Relaxed structures from a DFT study of these cases:
- atomic B on the Co/Si-terminated CoSi(100) surface; 1.3 B atoms/nm²
- subsurface interstitial B under the Co/Si-terminated CoSi(100) surface; 1.3 B atoms/nm²
- inward diffusion of B at the Co/Si-terminated CoSi(100) surface; 1.3 B atoms/nm²
- outward diffusion of B at the Co/Si-terminated CoSi(100) surface; 1.3 B atoms/nm²
- the transition state for diffusion of B into the Co/Si-terminated CoSi(100) surface; 1.3 B atoms/nm²

They can include metastable forms, forms that only their symmetry keeps from distorting, and reference structures, such as a clean host or a free molecule. Many lattices were held, and may come from another functional. Learned potentials proposed many of the starting structures, and made any amorphous part.

A slab (1 B, 40 Co and 40 Si atoms), relaxed in rev-vdW-DF2 with the first 24 atoms held:
81
Lattice="8.833 0 0 0 8.833 0 0 0 23.3" pbc="T T F"
Co 3.776 1.568 5.5
Co 8.193 1.568 5.5
Co 3.776 5.985 5.5
Co 8.193 5.985 5.5
Si 2.903 3.722 5.555
Si 7.319 3.722 5.555
Si 2.903 8.139 5.555
Si 7.319 8.139 5.555
Si 1.514 1.514 6.374
Si 5.93 1.514 6.374
Co 0.64 3.776 6.428
Co 5.056 3.776 6.428
Si 1.514 5.93 6.374
Si 5.93 5.93 6.374
Co 0.64 8.193 6.428
Co 5.056 8.193 6.428
Co 2.848 2.848 7.708
Co 7.265 2.848 7.708
Co 2.848 7.265 7.708
Co 7.265 7.265 7.708
Si 3.722 0.695 7.763
Si 8.139 0.695 7.763
Si 3.722 5.111 7.763
Si 8.139 5.111 7.763
Si 5.095 2.893 8.543
Co 5.987 0.615 8.594
Si 0.696 2.905 8.562
Co 1.567 5.062 8.632
Si 0.687 7.314 8.572
Si 5.094 7.296 8.566
Co 1.589 0.633 8.659
Co 5.987 5.039 8.654
Co 3.783 1.58 9.949
Co 8.239 1.558 9.905
Co 3.77 5.958 9.938
Co 8.185 5.964 9.936
Si 2.873 3.733 9.973
Si 7.335 3.727 9.987
Si 2.894 8.119 9.994
Si 7.324 8.092 9.959
Si 6.141 1.442 10.642
Si 1.491 1.51 10.836
Si 1.49 5.921 10.796
Si 5.917 5.938 10.805
Co 5.047 8.183 10.836
Co 5.04 3.73 10.867
Co 0.647 3.767 10.856
Co 0.619 8.189 10.855
B 4.588 1.971 11.731
Co 2.785 7.217 12.149
Co 7.231 7.296 12.148
Si 8.099 0.69 12.242
Co 2.852 2.836 12.16
Co 7.259 2.889 12.158
Si 3.715 5.118 12.232
Si 8.131 5.115 12.225
Si 3.554 0.443 12.459
Co 5.842 0.811 12.942
Si 0.652 7.33 13.047
Si 5.105 7.324 13.032
Co 1.466 0.685 13.089
Si 0.657 2.928 13.054
Co 1.561 5.077 13.057
Co 5.977 5.134 13.054
Si 5.182 3.075 13.285
Co 8.101 6.029 14.346
Co 3.652 1.62 14.435
Co 8.066 1.618 14.352
Co 3.686 6.038 14.363
Si 2.868 3.799 14.63
Si 7.241 8.209 14.551
Si 7.285 3.812 14.658
Si 2.806 8.189 14.762
Co 5.039 8.273 15.093
Co 0.649 3.824 15.168
Si 1.42 6.038 15.221
Si 5.853 6.09 15.248
Co 0.598 8.232 15.166
Si 1.39 1.614 15.258
Si 5.84 1.613 15.291
Co 5.072 3.879 15.298

A slab (1 B, 40 Co and 40 Si atoms), relaxed in rev-vdW-DF2 with the first 24 atoms held:
81
Lattice="8.833 0 0 0 8.833 0 0 0 23.3" pbc="T T F"
Co 3.776 1.568 5.5
Co 8.193 1.568 5.5
Co 3.776 5.985 5.5
Co 8.193 5.985 5.5
Si 2.903 3.722 5.555
Si 7.319 3.722 5.555
Si 2.903 8.139 5.555
Si 7.319 8.139 5.555
Si 1.514 1.514 6.374
Si 5.93 1.514 6.374
Co 0.64 3.776 6.428
Co 5.056 3.776 6.428
Si 1.514 5.93 6.374
Si 5.93 5.93 6.374
Co 0.64 8.193 6.428
Co 5.056 8.193 6.428
Co 2.848 2.848 7.708
Co 7.265 2.848 7.708
Co 2.848 7.265 7.708
Co 7.265 7.265 7.708
Si 3.722 0.695 7.763
Si 8.139 0.695 7.763
Si 3.722 5.111 7.763
Si 8.139 5.111 7.763
Co 1.579 0.631 8.632
Co 5.994 0.625 8.634
Si 0.688 2.896 8.565
Si 5.108 2.892 8.559
Co 1.571 5.054 8.633
Co 5.989 5.051 8.631
Si 0.685 7.306 8.566
Si 5.104 7.303 8.566
Co 3.778 1.558 9.908
Co 8.203 1.556 9.918
Co 3.782 5.968 9.935
Co 8.193 5.961 9.934
Si 2.9 3.723 9.956
Si 7.325 3.716 9.962
Si 2.907 8.121 9.973
Si 7.32 8.114 9.978
Si 1.524 1.517 10.779
Si 5.919 1.493 10.78
Co 0.631 3.776 10.842
Co 5.059 3.765 10.823
Si 1.504 5.926 10.801
Si 5.935 5.901 10.812
Co 0.652 8.173 10.819
Co 5.064 8.159 10.835
Co 7.198 2.817 12.081
Co 2.852 2.889 12.096
Co 7.256 7.217 12.127
Co 2.856 7.263 12.131
Si 3.759 0.695 12.163
Si 8.17 0.664 12.161
Si 3.726 5.101 12.219
Si 8.098 5.049 12.294
B 4.821 3.131 12.699
Co 6.056 0.564 12.995
Co 1.623 0.677 12.997
Si 0.7 2.946 12.996
Co 1.573 5.104 13.037
Si 0.689 7.339 12.996
Si 5.124 7.302 13.02
Co 5.922 4.903 13.101
Si 6.182 2.502 14.121
Co 8.228 1.606 14.221
Co 3.925 1.761 14.155
Co 3.77 6.005 14.347
Co 8.151 6.047 14.388
Si 2.945 3.807 14.543
Si 2.92 8.205 14.503
Si 7.304 8.229 14.625
Si 1.538 1.65 15.126
Co 0.719 3.851 15.108
Co 0.716 8.279 15.088
Si 1.516 6.087 15.166
Co 5.059 8.311 15.166
Si 5.872 6.093 15.263
Co 5.101 3.811 15.481
Si 7.36 4.137 15.471
Si 4.979 1.534 16.168
